Relaxed structures: amorphous Ta58Si19Ti16Hf7 oxide

A learned potential made each cell by melting and quenching, and DFT then relaxed it at 0 K.

A cell of the glass, with its volume free (Hf2O71Si6Ta18Ti5), relaxed in r2SCAN+rVV10:
102
Lattice="11.1585 0 0 0 11.1585 0 0 0 11.1585" pbc="T T T"
O 4.801 8.853 0.008
O 8.025 0.689 0.104
O 2.302 4.72 0.177
O 8.066 5.688 0.378
Si 3.544 5.743 0.5
O 0.263 6.966 0.533
O 6.492 2.541 0.719
O 4.898 4.881 0.739
O 11.086 9.702 0.657
O 1.703 0.344 0.758
O 3.643 2.26 1.389
Si 10.913 8.258 1.387
O 6.904 7.581 1.678
Ta 5.568 8.824 1.736
Ta 5.094 3.297 1.782
O 3.212 6.493 1.894
O 9.474 7.753 1.895
Hf 7.411 0.952 2.02
O 0.662 2.677 1.955
O 6.045 10.588 2.025
Ti 2.029 1.473 2.104
Ta 8.291 6.262 2.253
O 8.946 2.273 2.478
O 9.848 5.046 2.699
O 0.746 8.353 2.662
Ta 10.366 3.258 3
O 7.162 4.708 2.996
O 8.467 10.831 3.105
O 6.133 2.199 3.158
O 4.681 8.144 3.202
O 1.638 11.117 3.304
O 4.669 4.271 3.472
Ti 3.397 6.759 3.72
O 2.669 2.251 3.761
O 8.011 6.918 4.063
Ta 1.062 9.572 4.065
O 2.392 5.195 4.194
O 2.415 8.141 4.423
Ta 6.435 3.773 4.513
O 10.401 9.702 4.501
Si 8.922 10.362 4.545
O 10.846 2.66 4.705
Ta 3.175 3.602 4.831
O 7.917 9.272 5.244
O 7.723 2.753 5.434
Si 7.881 7.63 5.48
O 8.995 0.43 5.587
O 4.042 6.655 5.61
O 4.878 3.012 5.655
O 6.374 5.18 5.792
O 4.288 9.432 6.014
O 1.472 9.658 6.002
O 6.386 7.697 6.203
O 11.011 4.647 6.332
O 2.191 3.085 6.36
O 8.97 7.105 6.525
Ta 2.778 8.092 6.474
O 6.544 0.127 6.564
Ta 0.304 2.846 6.625
O 1.364 6.922 6.566
Ta 8.035 1.468 6.834
Ta 5.905 9.596 6.919
O 0.582 0.813 6.969
Ta 5.32 6.116 7.116
Hf 10.7 6.328 7.371
O 9.605 2.376 7.485
O 4.221 4.682 7.549
O 10.737 8.511 7.685
Ta 0.516 10.238 7.697
O 6.517 2.451 7.78
Ti 4.716 2.889 7.813
O 4.171 7.537 7.963
O 3.84 1.288 8.146
O 9.69 10.633 8.08
O 7.293 9.005 8.157
O 2.221 9.07 8.191
O 9.485 4.846 8.4
O 0.593 3.259 8.54
O 6.578 5.911 8.629
Ti 9.001 8.718 8.579
O 4.82 9.926 8.574
O 7.941 0.907 8.86
O 0.794 6.143 8.982
Si 4.242 0.177 9.251
Ti 10.151 3.189 9.313
O 9.202 7.028 9.308
O 5.152 3.199 9.581
Ta 8.124 5.482 9.646
O 0.487 10.659 9.611
Ta 3.534 8.553 9.726
Ta 6.701 2.103 9.941
O 8.071 3.497 9.854
Ta 9.368 0.102 9.965
O 3.039 10.635 10.057
O 5.459 0.651 10.178
O 10.354 1.669 10.318
O 9.005 9.429 10.267
O 3.58 6.714 10.363
Ta 0.718 5.517 10.673
O 10.459 4.355 10.813
O 2.012 8.723 10.88
Si 1.339 10.23 10.966

A cell of the glass, with its volume free (Hf2O71Si6Ta18Ti5), relaxed in r2SCAN+rVV10:
102
Lattice="11.3324 0 0 0 11.3324 0 0 0 11.3324" pbc="T T T"
Ta 2.027 0.896 0.343
O 5.354 2.423 0.323
Ta 0.988 6.288 0.404
O 4.382 8.754 0.545
O 6.137 11.069 0.596
O 9.585 4.272 0.664
O 3.569 0.07 0.874
O 2.72 6.681 0.919
O 0.711 10.57 0.868
O 6.934 4.265 1.201
Ta 4.649 7.057 1.412
O 1.098 1.857 1.651
O 9.495 9.954 1.663
Ta 5.601 1.19 1.762
Ta 8.218 8.461 1.798
O 6.416 7.614 1.855
Ta 8.507 3.455 2.005
O 0.307 6.114 2.105
Si 11.008 10.235 2.135
O 7.242 1.884 2.225
O 9.371 7.169 2.243
O 9.92 2.233 2.416
O 4.417 2.492 2.817
O 4.364 5.629 2.827
O 0.202 8.884 2.836
Si 0.012 1.692 2.866
O 3.828 8.138 3.15
O 11.212 0.109 3.184
O 5.09 11.161 3.161
Ti 11.049 7.274 3.398
O 8.47 4.482 3.51
O 7.949 9.013 3.658
Ti 4.073 3.901 3.823
O 2.271 4.718 3.814
Ti 2.9 6.564 3.973
O 0.622 2.494 4.1
Ta 4.508 9.677 4.087
O 1.249 7.167 4.404
O 7.002 6.571 4.857
O 9.768 7.31 4.982
O 5.418 4.14 5.054
O 11.094 5.019 5.112
Ti 7.847 8.023 5.142
Hf 7.391 4.514 5.247
O 5.96 9.201 5.212
Ta 1.298 3.792 5.3
O 7.771 2.551 5.398
O 3.378 10.186 5.362
O 3.204 3.214 5.526
O 3.643 6.407 5.527
Si 10.232 6.067 5.973
O 7.251 0.004 6.116
Si 7.202 1.583 6.545
O 8.862 5.372 6.454
Si 6.487 10.012 6.59
O 0.719 2.569 6.692
O 1.717 5.012 6.813
O 5.643 1.868 6.879
O 7.568 8.851 7.006
Hf 4.693 3.547 7.054
O 2.863 8.226 7.105
O 6.682 4.417 7.242
O 10.952 6.766 7.246
O 2.015 0.008 7.375
Ta 2.86 6.322 7.42
O 5.134 10.238 7.418
Ta 3.239 9.953 7.619
O 8.103 1.786 7.889
O 4.309 5.404 7.98
O 10.735 0.627 8.131
Ta 1.148 1.558 8.152
O 3.098 2.287 8.229
Ti 8.038 5.117 8.327
O 9.697 4.401 8.709
O 7.959 6.896 8.713
O 0.915 9.178 8.68
Ta 0.074 7.395 8.952
O 8.062 10.626 8.957
O 1.842 6.634 9.076
Ta 9.187 0.851 9.15
O 5.034 3.305 9.326
Ta 7.948 8.718 9.341
O 9.964 8.731 9.317
O 0.481 2.722 9.508
O 3.416 9.721 9.463
Si 4.026 2.052 9.599
O 4.684 0.594 9.72
O 6.081 9.125 9.728
O 7.346 4.491 9.911
O 1.364 0.196 9.986
O 10.792 6.082 10.232
Ta 10.538 3.931 10.34
Ta 0.143 9.949 10.292
O 9.37 2.281 10.382
O 10.012 11.028 10.556
Ta 4.886 10.182 10.71
O 2.907 2.292 10.783
Ta 5.895 4.184 10.979
O 0.503 8.162 11.049
O 8.126 8.436 11.185
O 0.916 4.478 11.297
O 5.049 5.837 11.308

A cell of the glass, with its volume free (Hf2O71Si6Ta18Ti5), relaxed in r2SCAN+rVV10:
102
Lattice="11.2876 0 0 0 11.2876 0 0 0 11.2876" pbc="T T T"
O 4.998 9.154 0.684
Ta 1.206 0.133 0.87
O 8.015 6.865 0.927
O 3.205 0.396 1.085
Ti 7.929 0.44 1.069
O 7.684 9.736 1.058
O 6.849 2.033 1.244
Ta 4.834 1.21 1.346
O 10.248 5.243 1.31
O 10.297 7.984 1.286
O 5.793 4.529 1.392
Ta 0.825 7.882 1.414
O 1.602 9.639 1.503
O 1.291 6.125 2.011
Ta 8.252 8.193 2.179
O 0.368 0.779 2.397
O 8.955 0.693 2.542
Ti 4.9 9.073 2.461
O 4.529 2.582 2.606
O 3.401 7.948 2.639
O 5.422 11.176 2.74
Si 5.284 4.035 2.834
Ta 0.107 4.923 2.908
O 6.436 8.289 2.875
O 10.356 3.227 2.976
O 9.499 9.436 3.21
O 4.228 5.055 3.448
O 0.72 8.164 3.514
Ta 10.281 1.502 3.627
O 6.576 3.903 3.788
O 1.509 4.069 3.826
O 8.462 7.07 3.81
O 4.128 9.635 4.242
O 10.716 5.871 4.342
Ta 2.609 8.365 4.329
Ta 10.774 9.36 4.509
Ta 5.01 0.169 4.717
O 3.096 0.786 4.726
O 2.581 6.533 4.801
O 1.463 9.943 4.826
O 8.792 1.874 4.887
O 0.57 2.023 4.857
Si 3.844 5.524 4.941
O 10.735 11.217 5.038
O 5.865 1.797 5.115
O 6.657 10.522 5.212
Ta 7.42 3.012 5.25
O 8.515 4.619 5.363
Ta 9.141 6.351 5.376
O 5.165 6.353 5.456
Ti 1.66 3.529 5.614
Ta 1.5 0.493 5.652
O 10.006 8.291 5.81
O 3.36 4.281 5.86
O 2.999 8.444 6.308
O 0.433 4.438 6.523
O 7.567 6.926 6.589
O 4.619 10.947 6.598
Si 5.926 7.013 6.723
O 1.894 2.024 6.888
O 5.489 8.573 7.006
Ti 6.549 10.198 6.967
O 7.413 3.062 7.158
O 2.056 10.738 7.211
O 10.093 6.344 7.319
O 8.049 9.369 7.352
Ta 3.532 9.63 7.573
O 6.581 0.684 7.85
O 5.34 6.186 7.973
Ta 9.212 7.988 8.104
Si 7.663 1.877 8.225
Ta 0.27 5.23 8.303
O 9.081 1.225 8.371
O 1.566 6.552 8.509
O 0.239 0.684 8.681
O 10.448 9.216 8.659
O 1.204 3.667 8.937
O 3.403 1.06 8.963
Ta 1.629 1.81 8.994
O 2.897 8.766 9.149
O 5.262 10.142 9.102
Hf 5.267 0.923 9.483
Hf 9.878 11.025 9.548
O 6.868 2.341 9.59
Si 5.224 6.302 9.577
O 8.772 7.128 9.638
Si 2.394 7.334 9.693
O 10.524 5.291 9.819
O 8.017 9.938 9.823
O 6.077 7.615 10.03
O 5.781 4.9 10.098
O 3.684 6.442 10.062
Ta 6.388 9.399 10.598
O 1.461 1.6 10.888
O 1.391 7.53 10.923
O 4.79 2.336 11.021
O 11.203 10.691 11.047
O 8.987 0.828 11.077
O 8.263 4.255 11.081
O 5.987 0.084 11.229
Ta 6.54 3.58 11.213
Ti 9.268 5.774 11.205

A cell of the glass, with its volume free (Hf2O71Si6Ta18Ti5), relaxed in r2SCAN+rVV10:
102
Lattice="11.1945 0 0 0 11.1945 0 0 0 11.1945" pbc="T T T"
Ta 2.945 6.264 0.08
O 4.232 7.674 0.422
O 6.973 8.596 0.435
Si 0.022 4.588 0.539
O 1.499 7.547 0.533
O 8.33 0.345 0.978
Ti 8.547 9.496 0.969
O 5.545 4.035 1.065
O 1.697 11.171 1.116
O 10.579 5.826 1.33
Ta 10.94 7.688 1.25
O 10.508 9.714 1.371
O 3.124 2.591 1.565
O 3.221 5.248 1.61
O 0.597 3.65 1.725
Ta 1.376 1.965 1.789
O 9.136 2.955 1.779
Ta 7.309 3.602 1.874
O 9.038 7.726 2.045
O 10.827 0.791 2.144
O 7.886 5.349 2.331
Ti 9.127 1.321 2.468
Ta 4.178 3.845 2.635
O 7.917 9.969 2.719
Ta 0.711 10.185 2.726
O 7.222 1.863 2.858
O 0.451 8.29 2.949
Si 8.395 6.697 3.127
O 2.551 9.879 3.107
O 6.04 3.837 3.425
O 5.183 9.333 3.474
O 1.385 1.654 3.623
O 4.311 1.984 3.645
O 7.246 7.53 3.881
O 3.584 4.693 4.146
Si 3.693 9.299 4.092
O 9.53 6.264 4.246
Ta 6.96 9.452 4.241
O 9.588 1.723 4.285
Ta 5.963 1.897 4.383
O 0.098 10.644 4.441
O 3.343 7.771 4.517
O 1.23 5.77 4.715
O 6.383 0.145 4.793
Ta 0.032 1.418 5.112
O 8.591 9.809 5.293
O 3.728 10.325 5.357
Hf 3.066 6.141 5.518
Ta 10.94 6.551 5.486
O 11.077 8.362 5.692
O 0.418 3.091 5.95
O 2.132 1.19 6.043
O 5.767 2.899 5.987
O 6.319 8.622 6.084
O 5.21 5.604 6.191
Ti 10.102 9.899 6.168
Si 2.984 11.097 6.543
O 10.584 0.464 6.611
O 3.393 3.968 6.832
Si 5.031 4.078 6.81
O 1.607 6.681 7.011
Ti 1.83 2.858 7.08
O 3.958 7.526 7.131
O 10.353 5.947 7.192
Ta 5.955 7.245 7.169
O 2.062 9.95 7.258
O 7.593 6.242 7.386
O 4.112 0.467 7.596
O 9.6 9.319 7.837
O 9.296 3.645 8.156
Ta 2.511 8.334 8.175
O 5.709 4.051 8.263
O 0.913 4.219 8.275
O 1.303 1.801 8.386
Ta 8.734 5.307 8.614
Ta 0.681 6.043 8.729
O 0.613 8.127 8.865
O 6.568 0.797 9.035
O 6.044 7.887 8.971
Hf 10.872 2.675 9.232
O 2.522 6.605 9.32
Ta 4.616 0.627 9.425
O 9.432 1.337 9.405
O 3.722 9.055 9.355
Ti 10.279 9.333 9.487
O 10.15 6.099 9.592
O 4.642 2.386 10.013
O 7.407 5.039 9.981
O 0.351 10.561 9.952
O 2.864 0.311 10.054
Ta 5.761 3.994 10.195
O 8.585 10.183 10.237
Ta 7.944 0.858 10.31
O 4.427 5.27 10.36
Ta 5.42 8.686 10.592
Si 1.408 0.29 10.706
O 10.259 3.791 10.733
O 5.341 10.577 10.749
O 1.244 5.146 10.759
O 0.801 1.805 10.929
O 9.855 8.176 10.871
O 7.203 2.622 11.142

A cell of the glass, with its volume free (Hf2O71Si6Ta18Ti5), relaxed in r2SCAN+rVV10:
102
Lattice="11.0515 0 0 0 11.0515 0 0 0 11.0515" pbc="T T T"
O 3.227 2.795 0.064
Ta 10.062 3.626 0.171
O 5.75 4.587 0.16
O 9.519 1.848 0.292
Ti 1.963 4.149 0.268
Ta 5.795 10.614 0.356
O 7.776 10.892 0.426
Hf 5.903 6.659 0.559
O 5.74 1.548 0.762
Ta 4.839 3.191 0.964
O 5.882 8.728 1.001
O 1.247 9.644 1.051
Si 2.392 10.825 1.067
O 0.508 3.865 1.338
O 3.867 10.169 1.254
Ta 9.452 0.26 1.441
O 8.878 4.353 1.497
O 3.25 4.764 1.532
Ta 10.955 7.952 1.5
O 1.361 6.722 1.582
O 9.43 6.887 1.579
O 4.296 7.156 1.768
O 9.867 9.543 1.869
O 2.335 0.939 2.206
Si 8.542 5.713 2.323
O 6.953 6.018 2.297
O 10.874 1.074 2.392
O 6.002 10.487 2.56
Ta 2.838 6.237 2.74
Ta 4.592 8.908 2.743
O 5.054 3.361 2.821
O 8.278 0.63 2.874
Si 1.129 0.936 3.301
O 2.821 8.152 3.428
O 0.102 7.773 3.572
Si 7.124 10.85 3.678
O 9.234 5.77 3.801
O 1.467 5.476 3.92
O 7.429 3.729 3.99
O 4.165 5.613 4.015
O 5.67 7.968 3.976
O 1.19 10.501 3.953
O 4.111 10.27 4.158
Ta 5.64 4.452 4.269
O 7.68 9.499 4.389
O 1.178 2.055 4.471
Ta 10.906 5.901 4.684
O 6.689 0.896 4.798
O 9.657 1.796 4.848
Ti 7.903 2.28 4.945
Ta 1.058 8.888 4.886
Si 10.963 2.539 5.393
O 10.75 4.149 5.394
Ta 6.777 8.197 5.524
O 5.067 3.284 5.569
O 6.393 5.907 5.614
O 10.721 9.624 5.905
O 0.278 7.175 6.004
O 2.608 9.067 5.976
Ta 4.103 10.304 6.023
O 8.477 7.703 6.12
O 5.891 9.714 6.231
O 7.861 2.941 6.603
O 3.74 0.937 6.8
O 2.402 3.84 6.755
O 0.124 2.179 6.985
Ti 9.96 8.433 7.098
Ti 4.105 3.235 7.191
Si 5.918 5.867 7.2
O 5.548 7.459 7.354
O 4.629 4.979 7.522
O 0.343 5.048 8.018
O 8.858 9.56 8.041
O 3.989 9.759 7.99
Ta 1.123 3.343 8.066
O 7.137 5.248 8.135
O 2.395 6.894 8.079
O 9.648 6.85 8.263
O 5.367 2.586 8.412
Hf 7.262 2.964 8.42
O 0.385 8.522 8.372
O 1.474 10.795 8.386
O 2.77 2.339 8.633
Ta 3.794 7.894 8.697
Ta 3.178 0.46 8.803
O 8.002 1.168 8.84
Ti 0.718 6.528 9.07
Ta 8.629 5.839 9.411
Ta 8.299 10.552 9.509
O 8.569 3.852 9.719
O 6.564 9.833 9.731
O 2.633 8.78 9.931
Ta 0.878 9.66 9.9
O 0.573 3.178 9.95
O 4.757 6.971 9.965
O 4.552 0.199 10.054
O 1.855 5.534 10.157
O 10.242 5.493 10.387
O 10.131 10.483 10.38
O 7.616 6.887 10.518
O 2.051 0.293 10.606
O 0.105 7.893 10.631
